Relaxed point defects in Y3Au2Ga9 (Immm)

Each is one defect in a periodic cell, named by the atoms that it adds and removes. Nearby atoms may have rearranged, and its site needn't be the most stable one. Unless it was free, the lattice is the bulk crystal's, which may come from another functional.

One Ga vacancy (Au10Ga44Y15), relaxed in r2SCAN:
69
Lattice="0 -10.1926 0 -10.5003 5.0963 -6.1521 -21.0006 0 -24.6085" pbc="T T T"
Ga -29.32 -3.848 -28.685
Ga -29.472 3.858 -28.718
Y -29.426 -0.032 -28.565
Y -27.294 -5.079 -26.803
Ga -27.323 -1.263 -26.707
Ga -27.257 1.242 -26.639
Ga -25.175 -2.677 -26.452
Ga -25.216 -7.27 -26.159
Au -23.022 -7.415 -24.617
Ga -21.001 -5.539 -24.592
Ga -25.182 -4.775 -24.613
Au -23.19 -2.833 -24.61
Y -25.189 -0.001 -24.619
Ga -21.001 -2.963 -23.042
Ga -21.001 -7.543 -22.727
Ga -23.03 -1.238 -22.566
Ga -23.182 1.248 -22.533
Y -23.076 -5.128 -22.412
Y -21.001 0.106 -20.651
Ga -21.001 -4.006 -20.5
Au -21.001 -6.542 -20.296
Ga -18.964 -2.409 -20.27
Ga -18.903 -7.959 -20.027
Au -16.709 -7.907 -18.463
Y -18.861 -5.127 -18.472
Au -21.001 -2.284 -18.466
Au -16.968 -2.211 -18.463
Ga -18.939 -0.201 -18.469
Ga -14.715 -2.183 -16.904
Ga -18.894 2.211 -16.911
Ga -18.969 -2.412 -16.663
Ga -14.692 -7.781 -16.63
Ga -16.847 -6.356 -16.36
Ga -16.763 -3.857 -16.442
Y -16.796 0.016 -16.278
Y -14.708 -5.079 -14.498
Ga -14.679 -1.263 -14.403
Ga -14.745 1.242 -14.335
Ga -12.537 -7.505 -14.117
Ga -16.827 -2.677 -14.147
Ga -12.598 -2.863 -13.875
Ga -16.786 2.923 -13.855
Ga -12.563 -5.297 -12.317
Au -14.793 -2.81 -12.31
Y -12.641 -0.03 -12.32
Au -14.533 2.885 -12.311
Ga -12.608 -2.885 -10.759
Ga -10.501 -1.516 -10.549
Ga -12.533 2.685 -10.511
Ga -10.501 1.062 -10.295
Y -10.501 -5.047 -10.128
Ga -8.331 -3.839 -8.25
Y -8.429 -0.027 -8.339
Ga -8.496 -6.339 -8.208
Ga -10.501 -2.421 -8.052
Ga -10.501 2.106 -7.689
Y -6.313 -5.097 -6.163
Au -8.48 -2.319 -6.161
Ga -6.319 0.321 -6.156
Au -8.311 2.264 -6.154
Ga -6.286 -2.183 -4.6
Ga -6.309 2.412 -4.326
Ga -4.155 -6.356 -4.056
Ga -4.238 -3.857 -4.138
Y -4.205 0.016 -3.974
Y -2.071 -5.123 -2.187
Ga -2.17 -8.936 -2.098
Ga -2.005 -1.242 -2.056
Y 0 -0.002 0.001
